Relaxed structures from a DFT study of these cases:
- an O vacancy near the interface of amorphous HfO2 on amorphous InGaZn4O7
- an O vacancy with added H near the interface of amorphous HfO2 on amorphous InGaZn4O7

They can include metastable forms and reference structures, such as a clean host or a free molecule. Learned potentials proposed many of the starting structures, and made any amorphous part.

A periodic cell (Ga11HHf40In11O156Zn44, net moment 1 μB), relaxed in r2SCAN:
263
Lattice="11 0 0 0 11 0 0 0 26.5684" pbc="T T T"
O 4.453 8.604 0.111
O 2.957 6.492 0.649
O 10.923 7.223 0.553
In 1.485 2.611 0.831
O 6.881 9.007 0.906
Zn 7.355 7.115 1.107
Zn 0.11 10.931 1.132
O 1.853 10.009 1.2
O 6.176 5.57 1.291
H 9.73 10.017 1.289
Zn 5.837 1.831 1.447
Zn 2.901 8.411 1.428
O 1.28 4.565 1.463
O 5.199 10.976 1.499
In 7.951 10.625 1.666
O 10.857 1.709 2.031
Zn 4.432 6.016 1.979
Zn 3.322 0.089 2.075
O 7.745 1.557 2.346
Zn 10.238 7.738 2.274
O 2.617 1.877 2.442
O 5.338 3.315 2.538
Zn 5.569 9.137 2.493
O 8.885 4.195 2.683
Zn 6.902 4.387 2.699
Ga 9.279 2.434 2.813
O 8.437 7.277 2.762
O 4.234 7.831 2.839
Zn 1.483 5.192 3.237
O 3.452 5.447 3.608
O 7.036 9.985 3.585
Zn 0.977 1.882 3.719
O 0.117 6.512 3.678
In 3.727 3.23 3.762
O 10.292 9.17 3.866
O 3.952 10.613 3.94
In 8.993 5.735 4.17
Zn 5.75 0.259 4.374
O 1.711 3.556 4.436
O 9.947 1.892 4.522
O 2.193 8.383 4.523
Zn 8.228 8.775 4.529
O 7.044 4.912 4.619
Ga 3.61 7.061 4.613
Zn 10.171 10.948 4.718
Ga 0.42 7.975 4.791
O 5.031 2.078 5.017
O 1.259 0.318 5.071
Ga 2.742 10.058 5.149
Zn 6.375 3.377 5.497
O 8.271 7.228 5.671
O 5.064 7.419 5.674
Zn 1.042 4.723 5.929
O 10.039 4.984 5.876
Zn 9.566 3.083 6.131
Zn 6.506 6.162 6.125
O 8.886 10.362 6.061
O 2.39 6.13 6.24
O 6.003 10.861 6.361
Ga 1.18 1.377 6.631
O 0.099 7.957 6.583
O 7.771 2.425 6.72
Zn 5.363 9.002 6.742
Zn 4.681 1.334 6.768
Ga 7.694 0.505 6.908
O 0.47 3.028 6.923
O 5.338 4.516 6.882
O 3.295 9.506 6.859
In 9.46 6.599 7.343
O 2.851 1.139 7.374
Zn 10.214 9.591 7.377
Zn 3.693 5.308 7.482
Zn 1.999 7.689 7.557
O 0.055 0.353 7.681
O 7.621 5.55 7.956
O 6.35 8.355 8.336
In 6.586 3.665 8.422
O 5.224 2.032 8.508
Ga 2.679 10.486 8.452
O 7.71 0.278 8.725
Zn 0.643 3.906 8.724
O 10.693 5.593 8.738
O 9.412 8.413 8.748
O 3.48 6.923 8.842
O 1.446 9.139 8.812
O 2.606 4.169 8.884
Zn 3.32 2.383 9.213
Ga 0.238 0.953 9.428
Zn 4.64 8.375 9.434
Zn 5.765 0.548 9.602
In 6.735 6.47 9.608
O 4.202 10.271 9.585
O 2.044 0.805 9.813
O 10.672 2.622 9.82
In 7.715 9.357 9.789
O 5.342 4.91 10.041
In 10.957 8.966 10.311
Zn 8.287 1.376 10.406
O 7.373 3.135 10.415
O 10.109 10.905 10.381
In 3.288 5.531 10.45
Ga 10.293 5.936 10.474
O 8.437 6.14 10.882
O 6.053 8.021 10.851
O 6.921 0.006 11.086
O 4.065 2.121 11.052
O 0.558 7.132 11.07
Zn 5.575 3.369 11.364
In 3.338 0.012 11.519
O 8.949 8.885 11.5
Zn 8.423 4.283 11.634
O 10.422 4.573 11.735
Zn 10.775 2.644 11.777
O 1.596 9.821 11.926
O 2.285 4.617 12.092
O 3.718 6.9 12.118
Zn 2.077 7.977 12.163
Zn 9.411 10.649 12.239
O 9.088 1.619 12.294
Zn 2.738 2.691 12.404
Zn 8.303 7.402 12.537
Ga 5.175 7.971 12.555
O 4.713 9.761 12.591
Zn 6.387 10.797 12.931
O 1.015 1.846 12.998
Zn 0.588 5.46 13.065
O 5.149 4.023 13.178
O 6.547 7.049 13.417
O 3.711 0.962 13.471
O 8.191 4.124 13.57
Zn 3.498 5.149 13.615
Zn 1.05 10.893 13.686
O 6.543 1.625 13.79
O 1.388 7.146 13.77
Ga 8.271 2.289 13.854
O 9.542 6.688 13.884
O 10.212 10.001 13.877
Zn 6.489 5.107 13.963
Zn 10.743 8.148 14.306
O 7.155 9.604 14.288
O 2.959 3.235 14.406
O 10.948 4.296 14.65
Zn 4.083 10.284 14.598
Hf 4.808 2.251 14.679
O 4.515 8.234 14.741
O 2.181 9.765 14.894
Hf 1.149 2.722 15.004
O 9.305 1.54 15.182
Hf 9.282 5.273 15.328
Hf 2.575 7.739 15.402
Hf 8.737 10.346 15.364
O 3.103 5.782 15.452
Hf 6.507 7.856 15.518
O 0.971 0.896 15.648
O 7.261 5.906 15.609
O 4.769 0.702 16.028
O 5.106 3.78 16.051
O 0.638 7.968 16.145
O 8.464 8.359 16.109
O 8.206 3.778 16.243
O 7.536 0.469 16.558
O 10.237 10.019 16.623
O 1.863 3.324 16.838
Hf 1.299 10.283 16.864
O 5.371 6.554 17.015
O 5.879 9.1 17.022
Hf 3.405 4.657 17.128
O 9.814 6.032 17.122
Hf 8.745 2.073 17.211
O 2.886 8.757 17.195
Hf 6.601 4.712 17.368
Hf 10.084 8.042 17.44
Hf 5.839 0.068 17.671
O 1.95 0.667 18.126
O 10.268 3.511 18.059
Hf 4.472 7.926 18.174
O 10.148 1.03 18.31
O 7.243 2.839 18.323
O 2.993 6.222 18.377
Hf 0.917 2.284 18.526
O 4.894 4.259 18.517
O 0.321 9.378 18.639
O 7.685 5.815 18.747
O 8.751 8.647 18.917
O 7.477 0.245 19.025
O 4.694 9.876 18.971
O 5.088 1.474 19.224
Hf 9.575 5.098 19.17
O 2.312 3.772 19.264
O 0.3 6.81 19.329
Hf 9.354 10.589 19.573
O 5.619 7.403 19.824
Hf 4.19 3.203 20.092
Hf 1.845 5.641 20.113
Hf 7.204 1.964 20.297
Hf 7.658 7.646 20.265
O 8.65 3.615 20.371
Hf 1.05 8.743 20.363
O 0.616 1.961 20.53
Hf 4.351 10.942 20.585
O 10.938 4.65 20.742
O 2.717 7.538 20.724
O 2.393 10.258 20.704
O 8.971 1.1 20.848
O 8.979 6.374 20.924
O 5.906 3.385 21.111
O 10.869 10.312 21.059
O 3.336 1.641 21.211
O 3.58 4.958 21.241
O 8.361 9.495 21.3
O 6.163 0.502 21.443
Hf 9.997 2.715 21.572
Hf 4.695 7.328 21.662
Hf 1.57 0.725 21.893
O 4.749 9.401 21.883
O 0 7.913 22.031
O 6.722 7.931 22.138
O 1.42 5.854 22.34
Hf 10.221 5.861 22.438
O 7.878 2.509 22.683
O 5.755 5.844 22.652
Hf 6.657 9.992 22.668
O 1.708 3.111 22.897
Hf 9.959 9.847 22.888
O 10.801 1.118 22.974
Hf 6.536 4.014 22.977
O 10.313 3.914 23.209
Hf 2.911 4.549 23.158
O 1.365 9.715 23.161
O 8.285 5.44 23.443
O 3.631 7.368 23.397
Hf 1.614 7.667 23.414
O 4.617 3.414 23.61
O 8.318 10.838 23.576
O 8.906 8.15 23.67
O 2.331 0.898 23.862
Hf 7.082 7.023 24.053
O 5.752 0.584 24.261
O 0.012 6.654 24.448
Hf 0.514 2.444 24.505
O 6.159 8.886 24.491
Hf 7.778 1.476 24.648
O 2.483 5.659 24.834
Hf 4.057 1.825 24.851
Zn 9.134 4.128 24.898
O 7.161 3.538 24.979
O 10.611 9.709 24.991
O 9.543 2.116 25.15
O 5.597 6.082 25.234
Hf 1.788 10.386 25.176
O 2.095 8.335 25.293
O 2.396 2.93 25.526
Hf 3.931 7.141 25.477
Hf 9.855 7.931 25.476
O 0.019 4.143 25.739
O 3.685 10.981 25.778
O 8.161 6.972 25.884
Hf 5.619 10.18 26.038
O 0.794 0.94 26.106
O 7.33 0.396 26.332
Zn 5.902 4.374 26.278
O 5.059 2.593 26.38
Hf 1.112 5.709 26.391

A periodic cell (Ga11HHf40In11O156Zn44, charge +1), relaxed in r2SCAN:
263
Lattice="11 0 0 0 11 0 0 0 26.5684" pbc="T T T"
O 4.528 8.614 0.021
Zn 10.113 0.642 0.285
O 3.107 6.402 0.585
O 10.947 7.119 0.602
In 1.495 2.697 0.818
O 6.865 9.093 0.967
Zn 7.355 7.197 1.117
O 2.071 9.918 1.093
O 6.248 5.601 1.248
Zn 3.022 8.313 1.368
Zn 5.649 2.005 1.467
O 1.399 4.633 1.452
O 5.253 0.083 1.552
H 9.555 10.726 1.761
In 7.763 10.809 1.816
O 10.688 1.981 1.857
Zn 3.305 0.078 2.043
Zn 4.416 5.742 1.973
Zn 10.238 7.741 2.277
O 7.495 1.825 2.428
O 2.54 1.858 2.445
O 5.045 3.598 2.442
Zn 5.564 9.146 2.518
O 8.813 4.318 2.679
Zn 6.828 4.389 2.693
Ga 9.165 2.55 2.766
O 8.413 7.368 2.803
O 4.32 7.747 2.773
Zn 1.402 5.212 3.257
Zn 0.823 1.869 3.582
O 3.344 5.487 3.695
O 0.05 6.497 3.721
O 6.957 10.016 3.674
In 3.571 3.24 3.803
O 10.287 9.136 3.9
O 3.908 10.557 3.905
In 8.902 5.78 4.186
Zn 5.652 0.281 4.386
O 9.861 1.878 4.432
O 1.563 3.531 4.418
Ga 3.684 7.157 4.47
Zn 8.211 8.761 4.486
O 6.94 4.924 4.614
O 2.187 8.351 4.556
Zn 10.112 10.935 4.626
Ga 0.407 7.944 4.826
O 1.21 0.336 5.029
O 4.934 2.106 4.985
Ga 2.678 10.07 5.126
Zn 6.287 3.39 5.498
O 8.181 7.24 5.698
O 4.991 7.434 5.706
Zn 0.894 4.668 5.944
O 9.906 4.955 5.881
O 8.857 10.416 6.044
Zn 9.473 3.044 6.074
Zn 6.429 6.169 6.138
O 5.943 10.893 6.367
O 2.15 6.013 6.464
Ga 1.119 1.358 6.601
O 0.004 7.946 6.599
O 7.686 2.427 6.698
Zn 4.601 1.328 6.759
Zn 5.296 9.032 6.761
O 3.3 9.637 6.828
Ga 7.635 0.511 6.898
O 0.334 2.968 6.924
O 5.27 4.513 6.897
In 9.387 6.58 7.346
Zn 10.114 9.584 7.349
O 2.78 1.214 7.388
Zn 3.607 5.261 7.485
O 0.102 0.26 7.692
Zn 1.807 7.508 7.704
O 7.555 5.535 7.972
O 6.3 8.354 8.337
In 6.522 3.66 8.431
Ga 2.626 10.463 8.431
O 5.191 2.019 8.492
O 7.685 0.267 8.712
Zn 0.598 3.889 8.71
O 10.661 5.595 8.729
O 9.357 8.402 8.749
O 1.463 9.055 8.845
O 2.552 4.126 8.93
O 3.468 6.877 8.888
Zn 3.271 2.343 9.211
Ga 0.216 0.924 9.42
Zn 4.59 8.358 9.445
Zn 5.727 0.538 9.591
In 6.692 6.461 9.623
O 4.17 10.256 9.566
O 2.014 0.751 9.818
O 10.65 2.59 9.813
In 7.673 9.348 9.793
O 5.332 4.872 10.049
In 10.924 8.946 10.303
Zn 8.269 1.346 10.402
O 7.355 3.105 10.395
O 10.083 10.88 10.372
In 3.281 5.484 10.468
Ga 10.263 5.917 10.472
O 8.408 6.116 10.875
O 6.027 8.006 10.855
O 4.053 2.081 11.037
O 0.522 7.115 11.071
O 6.885 10.992 11.072
Zn 5.568 3.32 11.369
O 8.919 8.874 11.498
In 3.321 10.976 11.512
Zn 8.405 4.253 11.618
O 10.408 4.544 11.716
Zn 10.771 2.618 11.773
O 1.579 9.789 11.926
O 2.275 4.579 12.097
O 3.707 6.87 12.122
Zn 2.061 7.947 12.157
Zn 9.413 10.626 12.246
O 9.078 1.594 12.279
Zn 2.745 2.653 12.411
Zn 8.286 7.387 12.537
Ga 5.157 7.946 12.577
O 4.702 9.736 12.582
Zn 6.379 10.77 12.927
O 1.012 1.811 12.992
Zn 0.577 5.437 13.053
O 5.143 3.998 13.164
O 6.54 7.027 13.42
O 3.713 0.941 13.461
O 8.179 4.098 13.55
Zn 3.491 5.124 13.609
Zn 1.052 10.86 13.688
O 6.54 1.604 13.771
Ga 8.269 2.263 13.847
O 1.393 7.114 13.771
O 9.551 6.665 13.851
O 10.214 9.977 13.884
Zn 6.476 5.083 13.965
Zn 10.748 8.121 14.298
O 7.155 9.593 14.291
O 2.963 3.208 14.406
O 10.95 4.265 14.626
Zn 4.086 10.27 14.598
Hf 4.815 2.228 14.677
O 4.524 8.22 14.734
O 2.189 9.746 14.893
Hf 1.148 2.69 14.993
O 9.318 1.518 15.165
Hf 9.283 5.249 15.293
O 3.127 5.762 15.439
Hf 2.589 7.717 15.403
Hf 8.742 10.32 15.375
Hf 6.509 7.84 15.535
O 7.265 5.888 15.597
O 0.976 0.876 15.672
O 4.777 0.682 16.029
O 5.135 3.764 16.036
O 0.648 7.967 16.131
O 8.47 8.333 16.104
O 8.216 3.757 16.219
O 7.541 0.465 16.55
O 10.231 9.997 16.658
O 1.882 3.288 16.82
Hf 1.308 10.251 16.866
O 5.404 6.558 17.03
O 5.881 9.087 17.048
Hf 3.427 4.619 17.1
O 9.82 6.002 17.074
Hf 8.764 2.067 17.193
O 2.902 8.73 17.194
Hf 6.637 4.718 17.365
Hf 10.107 7.995 17.437
Hf 5.848 0.05 17.673
O 10.297 3.499 18.047
O 1.964 0.606 18.172
Hf 4.47 7.9 18.211
O 10.18 1.025 18.287
O 7.278 2.842 18.316
O 3.016 6.187 18.331
Hf 0.949 2.263 18.501
O 4.932 4.265 18.495
O 0.371 9.314 18.636
O 7.738 5.822 18.748
O 8.788 8.636 18.912
O 7.515 0.233 19.012
O 4.656 9.88 18.989
O 5.136 1.467 19.223
O 2.358 3.758 19.226
Hf 9.64 5.098 19.153
O 0.303 6.698 19.238
Hf 9.399 10.582 19.524
O 5.671 7.413 19.843
Hf 4.248 3.218 20.069
Hf 1.891 5.619 20.077
Hf 7.247 1.964 20.277
Hf 7.707 7.621 20.255
O 8.684 3.613 20.36
Hf 1.161 8.753 20.353
O 0.63 1.995 20.504
O 2.834 7.518 20.587
Hf 4.4 10.953 20.613
O 9.013 1.082 20.843
O 10.975 4.632 20.769
O 9.045 6.375 20.929
O 2.464 10.204 21.02
O 10.97 10.349 21.004
O 5.969 3.412 21.089
O 3.382 1.664 21.182
O 3.589 4.888 21.247
O 8.428 9.509 21.278
O 6.202 0.533 21.448
Hf 10.011 2.725 21.568
Hf 4.747 7.372 21.684
Hf 1.62 0.856 21.915
O 0.154 7.89 21.922
O 4.872 9.416 21.871
O 6.829 7.938 22.161
O 1.494 5.838 22.337
Hf 10.298 5.849 22.424
O 5.758 5.876 22.638
O 7.927 2.549 22.695
Hf 6.72 10.012 22.675
Hf 9.947 9.953 22.743
O 1.729 2.991 22.82
Hf 6.567 4.067 22.949
O 10.8 1.134 22.963
Hf 2.923 4.461 23.152
O 10.343 3.889 23.252
O 8.371 5.526 23.444
O 3.647 7.589 23.404
Hf 1.604 7.63 23.503
O 4.686 3.404 23.571
O 8.369 10.915 23.568
O 9.054 8.33 23.738
O 0.768 9.541 23.735
O 2.312 0.731 23.895
Hf 7.222 7.109 24.094
O 5.806 0.609 24.253
Hf 0.569 2.429 24.493
O 0.033 6.63 24.45
O 6.269 8.956 24.491
Hf 7.754 1.521 24.64
O 2.546 5.71 24.73
Hf 4.045 1.792 24.817
Zn 9.216 4.185 24.931
O 7.293 3.597 24.976
O 5.733 6.13 25.195
O 9.593 1.946 25.33
O 2.454 3.03 25.369
Hf 4.029 7.138 25.423
O 2.057 8.203 25.438
Hf 9.988 8.056 25.546
Hf 1.755 10.296 25.602
O 0.073 4.127 25.748
O 3.753 0.05 25.853
O 8.275 7.14 25.931
O 0.93 1.111 26.134
O 10.566 9.862 26.068
Hf 5.676 10.223 26.06
Zn 5.995 4.417 26.244
O 7.377 0.461 26.345
O 5.09 2.656 26.299
Hf 1.196 5.747 26.356

A periodic cell (Ga11HHf40In11O156Zn44, charge +3), relaxed in r2SCAN:
263
Lattice="11 0 0 0 11 0 0 0 26.5684" pbc="T T T"
O 4.54 8.585 0.002
O 0.998 0.095 0.273
O 10.983 7.085 0.437
O 3.088 6.389 0.732
Zn 7.217 7.057 0.78
In 1.302 2.18 0.976
O 6.92 9.013 0.995
O 6.285 5.436 1.199
O 5.242 0.215 1.443
Zn 5.061 2.102 1.354
O 1.259 4.288 1.501
Zn 3.546 8.172 1.578
In 7.396 10.887 1.792
Zn 0.404 10.398 1.931
Zn 4.488 5.598 2.045
Zn 9.977 7.229 1.997
O 2.255 9.505 2.176
O 10.769 1.47 2.296
Zn 3.568 0.005 2.4
O 5.093 3.583 2.532
O 2.658 1.755 2.589
Zn 6.962 4.265 2.649
O 8.244 7.155 2.696
O 7.634 1.616 2.831
O 8.946 4.145 2.8
Zn 6.409 8.285 2.858
O 4.685 7.507 3.011
Ga 9.274 2.373 3.064
H 2.226 9.105 3.086
Zn 1.371 5.127 3.214
O 10.628 9.497 3.512
O 0.024 6.548 3.573
O 3.288 5.438 3.691
O 7.064 9.899 3.758
Zn 0.976 1.856 3.86
In 3.634 3.246 3.934
In 8.894 5.752 4.239
O 4.062 10.577 4.219
Zn 5.835 0.271 4.455
O 1.631 3.553 4.522
O 2.267 8.382 4.521
O 6.959 4.926 4.588
Ga 0.409 8.083 4.559
Ga 3.676 6.997 4.671
O 9.994 1.918 4.76
Zn 10.191 10.962 4.772
O 5.049 2.108 5.031
O 1.285 0.296 5.184
Zn 8.006 9.005 5.156
Ga 2.754 10.061 5.315
Zn 6.402 3.388 5.521
O 8.187 7.244 5.716
O 5.037 7.399 5.833
O 10.016 5.058 5.906
Zn 1.022 4.803 5.996
O 8.921 10.419 6.139
Zn 6.462 6.122 6.211
Zn 9.595 3.16 6.278
O 2.373 6.174 6.317
O 10.995 8.077 6.335
O 6.076 10.885 6.431
Ga 1.172 1.454 6.687
Zn 4.702 1.341 6.785
O 7.774 2.502 6.784
Zn 5.339 9.032 6.831
O 5.298 4.499 6.893
Ga 7.736 0.602 6.996
O 0.51 3.123 7
O 3.31 9.464 6.972
O 2.86 1.131 7.366
In 9.462 6.677 7.357
Zn 3.696 5.351 7.545
Zn 10.421 9.626 7.457
Zn 2.038 7.721 7.568
O 10.973 0.494 7.692
O 7.589 5.587 7.958
O 6.373 8.409 8.376
O 5.226 2.044 8.513
In 6.545 3.711 8.462
Ga 2.649 10.519 8.497
O 10.704 5.654 8.714
O 9.433 8.444 8.713
O 1.299 9.214 8.674
O 7.747 0.344 8.78
Zn 0.662 3.97 8.805
O 2.622 4.206 8.913
O 3.479 6.984 8.885
Zn 3.32 2.414 9.22
Ga 0.199 1.021 9.455
Zn 4.653 8.415 9.515
In 6.736 6.518 9.632
O 4.163 10.295 9.612
Zn 5.718 0.607 9.686
O 2.014 0.846 9.803
O 10.647 2.688 9.842
In 7.74 9.409 9.79
O 5.337 4.95 10.019
Zn 8.257 1.431 10.428
O 7.352 3.188 10.414
In 10.961 9.008 10.359
O 10.104 10.927 10.378
In 3.287 5.572 10.477
Ga 10.298 5.993 10.457
O 8.446 6.184 10.853
O 6.062 8.054 10.883
O 4.083 2.127 11.03
O 0.604 7.159 11.007
O 6.907 0.026 11.093
Zn 5.569 3.404 11.375
In 3.298 0.044 11.54
O 8.957 8.906 11.477
Zn 8.428 4.337 11.619
O 10.423 4.626 11.709
Zn 10.761 2.7 11.803
O 1.568 9.826 11.861
O 2.281 4.633 12.077
O 3.718 6.932 12.102
Zn 2.088 8.004 12.15
Zn 9.383 10.693 12.223
O 9.071 1.661 12.265
Zn 2.742 2.716 12.393
Zn 8.282 7.442 12.531
Ga 5.156 8.005 12.599
O 4.681 9.794 12.57
Zn 6.348 10.825 12.93
O 1.014 1.869 12.971
Zn 0.576 5.485 13.057
O 5.123 4.054 13.154
O 3.676 0.997 13.447
O 6.541 7.047 13.396
O 8.175 4.15 13.535
Zn 3.479 5.169 13.619
O 6.513 1.659 13.746
O 1.375 7.165 13.729
Zn 1.008 10.941 13.682
Ga 8.239 2.318 13.826
O 9.54 6.702 13.841
O 10.2 10.021 13.826
Zn 6.472 5.117 13.946
O 7.139 9.595 14.223
Zn 10.728 8.172 14.262
O 2.952 3.266 14.385
O 10.931 4.309 14.609
Zn 4.057 10.31 14.583
Hf 4.788 2.274 14.662
O 4.503 8.241 14.673
O 2.155 9.79 14.842
Hf 1.148 2.761 14.99
O 9.28 1.538 15.122
Hf 9.27 5.292 15.291
Hf 8.707 10.355 15.307
O 3.073 5.809 15.438
Hf 2.552 7.762 15.359
Hf 6.498 7.851 15.479
O 0.943 0.934 15.617
O 7.255 5.911 15.584
O 4.74 0.712 15.986
O 5.095 3.809 16.014
O 8.447 8.36 16.047
O 0.621 7.975 16.089
O 8.195 3.782 16.187
O 7.51 0.472 16.501
O 10.213 10.033 16.546
O 1.863 3.364 16.819
Hf 1.276 10.312 16.819
O 5.342 6.549 16.96
O 5.855 9.107 16.959
Hf 8.741 2.072 17.136
Hf 3.402 4.701 17.122
O 9.798 6.037 17.092
O 2.865 8.782 17.149
Hf 6.583 4.701 17.312
Hf 10.066 8.056 17.368
Hf 5.817 0.066 17.622
O 10.252 3.508 17.99
O 1.94 0.688 18.079
Hf 4.457 7.939 18.108
O 7.214 2.816 18.241
O 10.135 1.038 18.253
O 3.003 6.266 18.379
Hf 0.912 2.305 18.475
O 4.89 4.246 18.488
O 0.27 9.416 18.552
O 7.655 5.836 18.701
O 8.726 8.639 18.844
O 4.707 9.864 18.944
O 7.444 0.216 18.96
Hf 9.554 5.084 19.1
O 5.067 1.468 19.2
O 2.311 3.782 19.251
O 0.345 6.857 19.273
Hf 9.338 10.584 19.478
O 5.578 7.369 19.759
Hf 4.178 3.201 20.064
Hf 1.835 5.651 20.088
Hf 7.639 7.583 20.138
Hf 7.17 1.941 20.189
O 8.598 3.611 20.29
Hf 1.023 8.748 20.252
O 0.618 1.99 20.485
O 10.924 4.658 20.643
O 2.381 10.263 20.589
Hf 4.337 10.922 20.557
O 8.931 1.088 20.765
O 8.978 6.362 20.845
O 2.655 7.582 20.829
O 10.85 10.334 20.958
O 5.908 3.339 21.088
O 3.67 5.064 21.124
O 3.325 1.62 21.215
O 8.361 9.479 21.235
O 6.155 0.485 21.408
Hf 9.948 2.699 21.48
Hf 4.706 7.283 21.587
Hf 1.534 0.688 21.798
O 10.976 7.922 21.888
O 4.721 9.359 21.876
O 6.722 7.887 22.036
O 1.429 5.825 22.256
Hf 10.25 5.875 22.344
Hf 6.707 9.946 22.544
O 5.777 5.801 22.634
O 7.972 2.5 22.695
Hf 9.944 9.822 22.771
O 10.791 1.199 22.871
Hf 6.588 3.963 22.918
O 1.942 3.263 23.043
O 1.325 9.738 23.006
O 10.36 3.919 23.101
Hf 3.13 4.746 23.108
Hf 1.655 7.715 23.184
O 3.605 7.05 23.345
O 8.302 5.41 23.383
O 8.311 10.814 23.517
O 4.675 3.428 23.588
O 8.934 8.108 23.556
O 2.179 0.904 23.843
Hf 7.105 7.022 23.943
O 0.127 6.712 24.238
O 5.71 0.726 24.337
Hf 0.487 2.613 24.335
O 6.239 8.948 24.41
Hf 7.873 1.449 24.634
Hf 3.927 1.827 24.726
Zn 9.09 4.181 24.857
O 10.626 9.682 24.87
O 7.2 3.487 24.972
O 2.592 5.425 24.99
O 2.204 8.358 25.106
Hf 1.738 10.339 25.108
O 9.665 2.035 25.177
O 5.65 6.176 25.213
Hf 9.96 7.872 25.319
Hf 3.881 7.064 25.475
O 10.885 4.28 25.624
O 2.044 2.589 25.712
O 3.661 10.957 25.701
O 8.249 6.944 25.762
Hf 5.618 10.218 25.932
Zn 5.9 4.4 26.125
O 7.366 0.381 26.314
O 4.718 2.852 26.25
Hf 1.188 5.471 26.471
